Relaxed structures: Fm-3m CaS(100) on I-42d CdGeAs2(100)

4 cells of CaS(100) on 1 of CdGeAs2(100), with [001] along [010]; the film is strained by +4.9% and −0.9% in the plane and −0.4% along its normal. The learned potential PET-MAD placed the film on the substrate, for up to three pairs of terminations. DFT then relaxed up to 6 Å on each side of the interface, with the rest of the substrate held and the rest of the film rigid, and the same atoms of each slab alone.

The interface (32 As, 28 Ca, 16 Cd, 16 Ge and 28 S atoms), relaxed in r2SCAN+rVV10:
120
Lattice="5.96 0 0 0 11.2657 0 0 0 56" pbc="T T F"
Ge 2.378 1.925 6.688
Cd 3.03 8.522 8.035
As 4.957 6.931 8.257
As 2.223 3.547 8.414
As 3.95 1.732 8.571
As 1.205 10.197 8.58
Cd 0.104 2.871 9.919
Cd 3.168 5.803 9.873
Ge 5.889 8.477 9.892
Ge 2.9 0.016 10.021
As 4.443 9.884 11.292
As 1.324 7.047 11.379
As 1.615 1.415 11.513
As 4.479 4.24 11.571
Cd 0 0 12.921
Ge 2.98 2.816 12.921
Ge 0 5.633 12.921
Cd 2.98 8.449 12.921
As 1.49 4.225 14.24
As 4.299 1.408 14.411
As 4.641 7.041 14.411
As 1.49 9.857 14.581
Ge 2.98 0 15.901
Cd 0 2.816 15.901
Cd 2.98 5.633 15.901
Ge 0 8.449 15.901
As 4.47 9.857 17.22
As 1.661 1.408 17.391
As 1.319 7.041 17.391
As 4.47 4.225 17.561
Cd 0 0 18.881
Ge 2.98 2.816 18.881
Ge 0 5.633 18.881
Cd 2.98 8.449 18.881
As 1.49 4.225 20.2
As 4.299 1.408 20.371
As 4.641 7.041 20.371
As 1.49 9.857 20.541
Ge 2.98 0 21.861
Cd 0 2.816 21.861
Cd 2.98 5.633 21.861
Ge 0 8.449 21.861
As 4.47 9.857 23.18
As 1.661 1.408 23.351
As 1.319 7.041 23.351
As 4.47 4.225 23.522
Cd 0 0 24.841
Ge 2.98 2.816 24.841
Ge 0 5.633 24.841
Cd 2.98 8.449 24.841
As 1.482 4.222 26.171
As 4.299 1.38 26.335
As 4.647 7.044 26.326
As 1.485 9.87 26.44
Ge 2.887 0.014 27.822
Cd 0.015 2.817 27.848
Cd 2.93 5.695 27.817
Ge 5.93 8.54 27.759
As 4.215 9.624 29.145
As 1.938 1.627 29.345
As 1.387 7.276 29.355
As 4.255 4.018 29.517
Cd 5.795 0.278 29.85
Ge 5.548 5.854 29.973
S 4.883 6.668 32.173
Ca 4.793 9.524 32.333
S 4.889 1.029 32.353
Ca 1.94 1.109 32.359
Ca 4.801 3.791 32.433
S 1.78 3.949 32.428
Ca 1.906 6.757 32.352
S 1.85 9.558 32.413
Ca 4.876 1.04 35.187
S 1.893 1.078 35.197
Ca 1.855 3.888 35.173
S 4.83 3.883 35.205
S 1.889 6.711 35.169
Ca 4.873 6.683 35.206
Ca 1.868 9.531 35.161
S 4.846 9.477 35.16
Ca 1.876 1.062 38.002
S 4.856 1.062 38.002
S 1.876 3.879 38.002
Ca 4.856 3.879 38.002
Ca 1.876 6.695 38.002
S 4.856 6.695 38.002
S 1.876 9.511 38.002
Ca 4.856 9.511 38.002
S 1.876 1.062 40.832
Ca 4.856 1.062 40.832
Ca 1.876 3.879 40.832
S 4.856 3.879 40.832
S 1.876 6.695 40.832
Ca 4.856 6.695 40.832
Ca 1.876 9.511 40.832
S 4.856 9.511 40.832
Ca 1.876 1.062 43.661
S 4.856 1.062 43.661
S 1.876 3.879 43.661
Ca 4.856 3.879 43.661
Ca 1.876 6.695 43.661
S 4.856 6.695 43.661
S 1.876 9.511 43.661
Ca 4.856 9.511 43.661
S 1.875 1.063 46.469
Ca 4.863 1.062 46.504
Ca 1.883 3.879 46.504
S 4.855 3.88 46.469
S 1.875 6.696 46.469
Ca 4.863 6.695 46.504
Ca 1.883 9.511 46.504
S 4.855 9.512 46.469
Ca 1.88 1.061 49.24
Ca 4.86 3.878 49.24
Ca 1.88 6.694 49.24
Ca 4.86 9.511 49.24
S 4.859 1.063 49.326
S 1.879 3.88 49.326
S 4.859 6.696 49.326
S 1.879 9.512 49.326

The strained slab of Fm-3m CaS(100) alone (28 Ca and 28 S atoms), relaxed in r2SCAN+rVV10:
56
Lattice="5.96 0 0 0 11.2657 0 0 0 30.24" pbc="T T F"
S 4.859 1.055 6.625
S 1.879 3.872 6.625
S 4.859 6.688 6.625
S 1.879 9.505 6.625
Ca 1.88 1.055 6.721
Ca 4.86 3.872 6.721
Ca 1.88 6.688 6.721
Ca 4.86 9.504 6.721
S 1.879 1.056 9.479
Ca 4.859 1.055 9.456
Ca 1.879 3.872 9.456
S 4.859 3.872 9.479
S 1.879 6.688 9.479
Ca 4.859 6.688 9.456
Ca 1.879 9.505 9.456
S 4.859 9.505 9.479
Ca 1.878 1.056 12.29
S 4.858 1.056 12.29
S 1.878 3.872 12.29
Ca 4.858 3.872 12.29
Ca 1.878 6.688 12.29
S 4.858 6.688 12.29
S 1.878 9.505 12.29
Ca 4.858 9.505 12.29
S 1.878 1.056 15.12
Ca 4.858 1.056 15.12
Ca 1.878 3.872 15.12
S 4.858 3.872 15.12
S 1.878 6.688 15.12
Ca 4.858 6.688 15.12
Ca 1.878 9.505 15.12
S 4.858 9.505 15.12
Ca 1.878 1.056 17.949
S 4.858 1.056 17.949
S 1.878 3.872 17.949
Ca 4.858 3.872 17.949
Ca 1.878 6.688 17.949
S 4.858 6.688 17.949
S 1.878 9.505 17.949
Ca 4.858 9.505 17.949
S 1.877 1.056 20.757
Ca 4.865 1.056 20.792
Ca 1.885 3.872 20.792
S 4.857 3.873 20.757
S 1.877 6.689 20.757
Ca 4.865 6.688 20.792
Ca 1.885 9.505 20.792
S 4.857 9.506 20.757
Ca 1.882 1.055 23.529
Ca 4.862 3.871 23.529
Ca 1.882 6.687 23.529
Ca 4.862 9.504 23.529
S 4.861 1.056 23.614
S 1.881 3.873 23.614
S 4.861 6.689 23.614
S 1.881 9.506 23.614

The interface (32 As, 28 Ca, 16 Cd, 16 Ge and 28 S atoms), relaxed in r2SCAN+rVV10:
120
Lattice="5.96 0 0 0 11.2657 0 0 0 57.6" pbc="T T F"
As 4.866 0.452 7.048
As 0.744 10.051 7.256
Ge 2.952 11.015 8.602
Ge 5.455 8.421 8.705
Cd 5.536 2.296 8.783
Cd 3.569 6.512 8.892
As 1.783 1.492 9.921
As 1.208 7.091 9.927
As 4.446 4.28 10.14
As 4.308 9.88 10.266
Cd 0.122 0.12 11.512
Ge 2.983 2.848 11.525
Ge 0.046 5.62 11.5
Cd 2.813 8.306 11.635
As 1.49 4.225 12.857
As 4.299 1.408 13.028
As 4.641 7.041 13.028
As 1.49 9.857 13.199
Ge 2.98 0 14.518
Cd 0 2.816 14.518
Cd 2.98 5.633 14.518
Ge 0 8.449 14.518
As 4.47 9.857 15.837
As 1.661 1.408 16.008
As 1.319 7.041 16.008
As 4.47 4.225 16.179
Cd 0 0 17.498
Ge 2.98 2.816 17.498
Ge 0 5.633 17.498
Cd 2.98 8.449 17.498
As 1.49 4.225 18.817
As 4.299 1.408 18.988
As 4.641 7.041 18.988
As 1.49 9.857 19.159
Ge 2.98 0 20.478
Cd 0 2.816 20.478
Cd 2.98 5.633 20.478
Ge 0 8.449 20.478
As 4.47 9.857 21.797
As 1.661 1.408 21.968
As 1.319 7.041 21.968
As 4.47 4.225 22.139
Cd 0 0 23.458
Ge 2.98 2.816 23.458
Ge 0 5.633 23.458
Cd 2.98 8.449 23.458
As 1.49 4.225 24.777
As 4.299 1.408 24.948
As 4.641 7.041 24.948
As 1.49 9.857 25.119
Cd 0.214 2.622 26.344
Ge 5.949 8.496 26.437
Cd 2.898 5.702 26.482
Ge 2.95 11.246 26.468
As 4.646 4.16 27.728
As 4.532 9.962 27.837
As 1.206 7.119 28.002
As 1.781 1.414 28.074
Cd 3.359 8.039 29.137
Cd 5.426 0.86 29.262
Ge 3.485 2.728 29.302
Ge 0.05 5.391 29.316
As 2.241 4.461 30.655
As 4.085 6.162 30.748
S 1.379 1.068 33.469
S 1.382 6.733 33.547
S 4.37 9.545 33.492
Ca 4.364 1.084 33.614
Ca 1.385 3.898 33.607
S 4.392 3.862 33.576
Ca 1.391 9.527 33.621
Ca 4.392 6.713 33.657
Ca 1.392 1.085 36.35
S 4.372 1.073 36.381
S 1.4 3.894 36.389
Ca 4.376 3.893 36.374
Ca 1.399 6.712 36.369
S 4.375 6.718 36.411
S 1.395 9.537 36.379
Ca 4.375 9.533 36.357
S 1.396 1.081 39.198
Ca 4.376 1.081 39.198
Ca 1.396 3.897 39.198
S 4.376 3.897 39.198
S 1.396 6.714 39.198
Ca 4.376 6.714 39.198
Ca 1.396 9.53 39.198
S 4.376 9.53 39.198
Ca 1.396 1.081 42.028
S 4.376 1.081 42.028
S 1.396 3.897 42.028
Ca 4.376 3.897 42.028
Ca 1.396 6.714 42.028
S 4.376 6.714 42.028
S 1.396 9.53 42.028
Ca 4.376 9.53 42.028
S 1.396 1.081 44.857
Ca 4.376 1.081 44.857
Ca 1.396 3.897 44.857
S 4.376 3.897 44.857
S 1.396 6.714 44.857
Ca 4.376 6.714 44.857
Ca 1.396 9.53 44.857
S 4.376 9.53 44.857
Ca 1.403 1.081 47.7
S 4.376 1.082 47.665
S 1.396 3.898 47.665
Ca 4.383 3.897 47.7
Ca 1.403 6.714 47.7
S 4.376 6.715 47.665
S 1.396 9.531 47.665
Ca 4.383 9.53 47.7
Ca 4.381 1.08 50.436
Ca 1.401 3.897 50.436
Ca 4.381 6.713 50.436
Ca 1.401 9.529 50.436
S 1.4 1.082 50.522
S 4.38 3.898 50.522
S 1.4 6.715 50.522
S 4.38 9.531 50.522
